Relaxed structures from a DFT study of Hf(OEt)4 adsorbed on amorphous SiO2 with 4.1 OH per nm²

They can include metastable forms and reference structures, such as a clean host or a free molecule. Learned potentials proposed many of the starting structures, and made any amorphous part.

A slab (C8H44HfO124Si58), relaxed in r2SCAN+rVV10 with the first 68 atoms held:
235
Lattice="16.9037 0 0 -0.0083 17.1644 0 0 0 35" pbc="T T F"
H 10.616 1.342 5
H 2.16 9.924 5
H 2.668 0.668 5.221
H 15.612 7.37 5.189
H 7.798 8.538 5.236
H 11.116 9.251 5.221
H 7.156 15.953 5.189
H 16.245 17.12 5.236
O 8.445 7.943 5.618
O 16.893 16.526 5.618
O 2.127 1.013 5.933
O 10.575 9.595 5.933
O 16.772 5.327 6.092
O 8.316 13.909 6.092
H 2.018 3.974 6.212
H 10.465 12.556 6.212
Si 10.798 1.415 6.449
Si 15.903 6.655 6.436
Si 2.342 9.997 6.449
Si 7.447 15.237 6.436
O 12.301 2.023 6.744
Si 9.534 8.569 6.654
O 3.845 10.605 6.744
Si 1.078 17.151 6.654
H 5.013 0.811 6.884
H 13.46 9.393 6.884
Si 1.007 4.649 7.027
Si 9.455 13.231 7.027
O 9.667 2.399 7.086
O 14.518 6.223 7.147
O 2.218 8.501 7.092
O 1.211 10.981 7.086
O 6.062 14.805 7.147
O 10.665 17.083 7.092
O 10.306 7.273 7.21
O 1.85 15.855 7.21
O 16.693 7.598 7.481
O 8.237 16.18 7.481
O 14.925 2.126 7.704
O 6.469 10.708 7.704
O 0.374 0.865 7.784
O 1.732 5.891 7.81
O 8.822 9.447 7.784
O 10.179 14.474 7.81
O 10.386 4.781 7.875
O 1.93 13.363 7.875
Si 13.327 1.973 8
O 0.263 3.551 7.951
Si 1.32 7.47 7.968
Si 4.871 10.555 8
O 8.71 12.133 7.951
Si 9.767 16.052 7.968
Si 16.445 2.143 8.301
Si 9.608 3.451 8.312
Si 10.825 6.255 8.346
Si 7.989 10.725 8.301
Si 1.152 12.034 8.312
Si 2.369 14.837 8.346
O 13.062 0.506 8.647
O 4.606 9.089 8.647
O 8.096 3.811 8.835
O 16.543 12.393 8.835
O 12.956 3.131 9.101
O 4.5 11.713 9.101
O 10.351 2.717 9.562
O 1.894 11.3 9.562
O 10.039 6.651 9.685
O 1.583 15.233 9.685
Si 5.18 0.861 8.326
Si 13.601 9.468 8.338
O 6.31 1.988 8.458
O 14.697 10.623 8.51
O 12.415 6.224 8.657
Si 14 6.545 8.659
O 3.959 14.8 8.661
Si 5.552 15.103 8.671
O 14.195 8.108 8.978
O 5.743 16.669 8.988
O 3.825 1.223 9.141
O 12.239 9.794 9.159
O 1.251 7.867 9.538
O 9.716 16.453 9.54
Si 7.007 2.889 9.57
Si 15.443 11.507 9.608
O 14.895 5.787 9.787
O 6.446 14.355 9.812
O 16.509 1.99 9.908
O 8.017 10.524 9.894
Si 13.206 0.114 10.227
Si 4.755 8.66 10.208
O 5.831 3.745 10.291
O 14.329 12.414 10.353
O 2.133 2.584 10.494
O 6.156 7.931 10.476
Si 3.25 1.416 10.643
O 7.915 1.979 10.572
O 16.353 10.57 10.586
O 10.53 11.066 10.592
O 14.612 16.603 10.574
Si 13.189 3.028 10.699
O 0.164 4.416 10.731
O 3.533 7.744 10.703
Si 11.722 9.972 10.69
Si 4.717 11.563 10.707
O 11.987 16.356 10.736
O 8.589 12.915 10.762
Si 9.47 2.362 10.908
Si 0.59 2.849 10.879
Si 1.012 10.934 10.905
Si 8.978 11.336 10.914
Si 15.534 4.911 10.988
Si 1.968 8.092 10.963
O 6.198 12.075 11.002
Si 7.062 13.432 11.002
Si 10.414 16.69 10.975
O 13.125 1.474 11.098
O 14.664 3.548 11.056
O 4.686 10.005 11.101
Si 1.586 15.923 11.146
O 2.649 0.006 11.198
Si 10.075 7.332 11.15
O 11.194 8.523 11.245
O 8.628 7.989 11.369
O 10.206 1.061 11.492
O 1.74 9.622 11.488
O 0.124 16.491 11.502
O 4.429 1.982 11.638
O 12.911 10.618 11.621
O 12.192 3.815 11.7
Si 13.513 12.153 11.741
Si 5.196 3.421 11.75
O 9.381 3.668 11.846
Si 7.095 7.766 11.778
O 0.929 12.248 11.83
O 3.746 12.324 11.754
Si 15.484 16.527 11.936
O 12.279 13.149 12.041
O 1.448 7.161 12.172
O 1.887 14.752 12.223
O 9.866 15.798 12.195
O 10.24 6.171 12.278
O 6.827 6.255 12.289
O 0.443 2.311 12.389
O 4.155 4.515 12.357
O 8.746 10.705 12.389
O 15.457 5.535 12.476
O 6.941 13.971 12.522
O 6.489 3.56 12.739
O 14.986 15.195 12.706
O 15.283 0.681 12.898
O 6.782 8.926 12.886
O 14.655 12.479 12.867
Si 1.259 13.412 12.901
Si 9.711 4.792 12.961
Si 12.276 3.734 13.348
H 9.719 11.96 13.32
Si 6.872 5.033 13.359
Si 3.756 12.254 13.409
O 9.945 12.893 13.406
H 13.309 1.751 13.451
Si 16.25 1.88 13.482
Si 7.632 10.197 13.458
Si 11.525 13.253 13.512
Si 15.235 13.829 13.556
O 3.507 6.69 13.75
Si 1.965 7.231 13.724
H 4.613 10.207 13.676
O 6.69 11.475 13.722
O 16.833 13.741 13.741
O 12.534 2.193 13.821
Si 4.138 5.222 13.838
Si 10.322 15.892 13.771
O 15.383 3.186 13.855
O 10.854 4.202 13.928
O 13.369 4.767 13.893
Si 14.984 4.78 13.857
O 8.39 4.996 13.892
O 3.819 10.701 13.908
O 2.349 12.828 13.928
Si 6.51 13.106 13.855
H 11.352 0.847 13.961
O 4.899 13.214 13.999
O 11.519 14.819 13.962
H 13.187 8.757 14.099
H 2.459 9.415 14.12
O 10.73 0.185 14.3
O 5.665 5.314 14.412
O 1.862 8.691 14.369
H 11.486 9.112 14.445
H 0.15 10.849 14.375
O 12.27 12.286 14.529
O 1.078 6.208 14.63
H 12.101 7.454 14.608
O 0.199 1.339 14.748
O 9.043 15.517 14.728
C 12.345 8.51 14.751
O 8.363 9.676 14.8
H 3.202 3.428 14.888
O 3.164 4.386 14.851
H 1.583 5.439 14.94
H 13.933 16.011 14.898
O 14.438 14.004 14.976
H 8.002 14.26 15.007
H 16.382 5.951 15.082
O 15.49 5.558 15.153
O 7.259 13.635 15.157
H 8.755 16.264 15.259
H 8.677 10.32 15.438
C 16.638 10.732 15.385
H 16.643 0.935 15.485
H 16.384 9.672 15.499
O 15.477 11.514 15.487
C 14.254 15.28 15.642
H 16.344 15.843 15.636
Hf 13.638 11.878 15.938
C 12.699 8.78 16.201
H 1.664 10.553 16.329
H 1.012 12.201 16.301
C 15.525 15.694 16.345
O 13.027 10.132 16.405
C 0.754 11.149 16.425
H 13.443 15.122 16.35
H 13.549 8.158 16.503
H 11.855 8.522 16.852
H 15.352 16.622 16.898
H 15.832 14.928 17.058
H 0.348 11.004 17.428
O 13.41 12.919 17.553
C 13.188 12.961 18.94
H 12.256 13.508 19.132
H 13.05 11.942 19.323
H 14.459 14.664 19.307
H 15.273 13.1 19.464
C 14.342 13.636 19.654
H 14.168 13.656 20.732

The free adsorbate (C8H20HfO4), relaxed in r2SCAN+rVV10:
33
C8H20HfO4
Hf -0.008 0.008 0.004
C 3.099 2.529 0.42
C 3.077 1.026 0.625
O 1.805 0.5 0.391
H 4.097 2.929 0.608
H 2.813 2.777 -0.603
H 2.397 3.016 1.099
H 3.795 0.544 -0.05
H 3.383 0.782 1.651
C -1.737 -3.219 1.693
C -1.211 -1.968 2.37
O -0.684 -1.071 1.437
H -0.937 -3.723 1.15
H -2.525 -2.964 0.983
H -2.147 -3.912 2.431
H -0.431 -2.231 3.095
H -2.017 -1.474 2.926
C -0.895 3.952 0.168
C -1.775 2.795 -0.26
O -1.091 1.58 -0.177
H -0.565 3.819 1.2
H -0.01 4.013 -0.468
H -1.438 4.896 0.098
H -2.118 2.944 -1.291
H -2.669 2.747 0.375
C -0.44 -3.266 -2.289
C -0.116 -1.852 -2.729
O -0.061 -0.982 -1.638
H 0.321 -3.633 -1.598
H -1.405 -3.296 -1.782
H -0.478 -3.938 -3.149
H 0.848 -1.832 -3.253
H -0.876 -1.494 -3.435
